Relaxed surfaces of Tb2RuGe2 (C2/m)

Miller indices refer to the conventional cell with roughly a = 10.8 Å, b = 4.3 Å, c = 10.2 Å, beta = 118.4°. A slab's termination, or an adsorbate's site, needn't be the most stable one. Unless it was free, the lattice is the bulk crystal's, which may come from another functional.

A (010) slab (16 Ge, 8 Ru and 16 Tb atoms), relaxed in RPBE with the first 20 atoms held:
40
Lattice="10.357 0 0 5.1222 9.6058 0 0 0 21.8806" pbc="T T F"
Ge 3.823 0.1 9.857
Ge 10.263 1.415 9.857
Ru 7.843 2.192 9.857
Tb 2.368 3.036 9.857
Tb 5.956 4.791 9.857
Tb 9.523 4.815 9.857
Tb 13.111 6.57 9.857
Ru 7.636 7.414 9.857
Ge 5.217 8.191 9.857
Ge 11.656 9.506 9.857
Tb 1.783 0.012 12.024
Tb 5.371 1.767 12.024
Ru 10.253 2.611 12.024
Ge 7.834 3.388 12.024
Ge 3.916 4.703 12.024
Ge 11.563 4.903 12.024
Ge 7.645 6.218 12.024
Ru 5.226 6.995 12.024
Tb 10.108 7.839 12.024
Tb 13.696 9.593 12.024
Ge 7.916 3.379 7.598
Ge 7.563 6.227 7.598
Tb 8.614 0.077 7.747
Ge 3.847 4.787 7.677
Ge 11.632 4.818 7.677
Tb 6.865 9.529 7.747
Ru 10.265 2.669 7.817
Ru 5.215 6.937 7.817
Tb 5.359 1.879 7.898
Tb 10.12 7.726 7.898
Tb 2.38 2.924 13.983
Tb 13.099 6.682 13.983
Ru 7.832 2.134 14.063
Tb 9.482 4.726 14.134
Tb 5.997 4.879 14.134
Ru 7.647 7.472 14.063
Ge 3.893 0.015 14.204
Ge 11.587 9.59 14.204
Ge 10.18 1.424 14.283
Ge 5.299 8.182 14.283

A (010) slab (16 Ge, 8 Ru and 16 Tb atoms), relaxed in RPBE with the first 20 atoms held:
40
Lattice="10.357 0 0 5.1222 9.6058 0 0 0 21.8806" pbc="T T F"
Ge 7.916 3.379 6.348
Ge 7.563 6.227 6.348
Ge 3.847 4.787 6.427
Ge 11.632 4.818 6.427
Tb 8.614 0.077 6.497
Tb 6.865 9.529 6.497
Tb 5.359 1.879 6.648
Ru 10.265 2.669 6.567
Ru 5.215 6.937 6.567
Tb 10.12 7.726 6.648
Ge 3.823 0.1 8.607
Ge 10.263 1.415 8.607
Ru 7.843 2.192 8.607
Tb 2.368 3.036 8.607
Tb 5.956 4.791 8.607
Tb 9.523 4.815 8.607
Tb 13.111 6.57 8.607
Ru 7.636 7.414 8.607
Ge 5.217 8.191 8.607
Ge 11.656 9.506 8.607
Tb 5.302 1.787 10.737
Ge 7.767 3.408 10.734
Ge 7.712 6.197 10.734
Tb 10.177 7.819 10.737
Tb 8.57 0.035 10.801
Ge 3.926 4.671 10.799
Ge 11.553 4.935 10.799
Tb 6.91 9.571 10.801
Ru 10.241 2.641 10.875
Ru 5.238 6.965 10.875
Tb 2.346 2.896 12.703
Tb 13.133 6.71 12.703
Ru 7.814 2.169 12.791
Ru 7.665 7.437 12.791
Ge 6.451 0.023 12.94
Tb 9.469 4.706 12.886
Tb 6.01 4.899 12.886
Ge 9.029 9.583 12.94
Ge 10.147 1.417 13.103
Ge 5.333 8.188 13.103

A (010) slab with H added as an adsorbate (16 Ge, 1 H, 8 Ru and 16 Tb atoms), relaxed in RPBE with the first 20 atoms held:
41
Lattice="10.357 0 0 5.1222 9.6058 0 0 0 21.8806" pbc="T T F"
Ge 7.916 3.379 6.348
Ge 7.563 6.227 6.348
Ge 3.847 4.787 6.427
Ge 11.632 4.818 6.427
Tb 8.614 0.077 6.497
Tb 6.865 9.529 6.497
Tb 5.359 1.879 6.648
Ru 10.265 2.669 6.567
Ru 5.215 6.937 6.567
Tb 10.12 7.726 6.648
Ge 3.823 0.1 8.607
Ge 10.263 1.415 8.607
Ru 7.843 2.192 8.607
Tb 2.368 3.036 8.607
Tb 5.956 4.791 8.607
Tb 9.523 4.815 8.607
Tb 13.111 6.57 8.607
Ru 7.636 7.414 8.607
Ge 5.217 8.191 8.607
Ge 11.656 9.506 8.607
Tb 5.294 1.772 10.725
Ge 7.747 3.407 10.734
Ge 3.908 4.648 10.715
Ge 7.673 6.198 10.747
Tb 8.576 0.049 10.818
Ru 10.216 2.67 10.826
Ge 11.544 4.925 10.838
Tb 10.156 7.807 10.761
Tb 6.905 9.588 10.803
Ru 5.2 6.971 10.906
Tb 13.188 6.65 12.725
Ru 7.814 2.154 12.79
Tb 2.443 2.977 12.781
Ru 7.654 7.458 12.787
Ge 3.894 0.025 12.917
Tb 9.412 4.676 12.896
Tb 5.897 4.855 12.866
Ge 11.57 9.599 12.921
Ge 10.194 1.502 13.068
Ge 5.338 8.238 13.109
H 3.639 4.765 13.777

A (010) slab with H added as an adsorbate (16 Ge, 1 H, 8 Ru and 16 Tb atoms), relaxed in RPBE with the first 20 atoms held:
41
Lattice="10.357 0 0 5.1222 9.6058 0 0 0 21.8806" pbc="T T F"
Ge 7.916 3.379 6.348
Ge 7.563 6.227 6.348
Ge 3.847 4.787 6.427
Ge 11.632 4.818 6.427
Tb 8.614 0.077 6.497
Tb 6.865 9.529 6.497
Tb 5.359 1.879 6.648
Ru 10.265 2.669 6.567
Ru 5.215 6.937 6.567
Tb 10.12 7.726 6.648
Ge 3.823 0.1 8.607
Ge 10.263 1.415 8.607
Ru 7.843 2.192 8.607
Tb 2.368 3.036 8.607
Tb 5.956 4.791 8.607
Tb 9.523 4.815 8.607
Tb 13.111 6.57 8.607
Ru 7.636 7.414 8.607
Ge 5.217 8.191 8.607
Ge 11.656 9.506 8.607
Tb 5.306 1.787 10.744
Ge 7.764 3.41 10.73
Ge 7.715 6.196 10.73
Tb 10.173 7.819 10.744
Tb 8.577 0.03 10.803
Ge 3.926 4.664 10.792
Ge 11.553 4.942 10.792
Tb 6.902 9.575 10.803
Ru 10.231 2.646 10.867
Ru 5.248 6.96 10.867
Ru 7.804 2.175 12.792
Tb 2.359 2.938 12.755
Tb 13.12 6.668 12.755
Ru 7.675 7.431 12.792
Ge 3.897 0.024 12.907
Tb 9.457 4.703 12.866
Tb 6.022 4.903 12.866
Ge 11.582 9.582 12.907
Ge 10.148 1.434 13.092
Ge 5.332 8.172 13.092
H 2.561 4.803 13.956
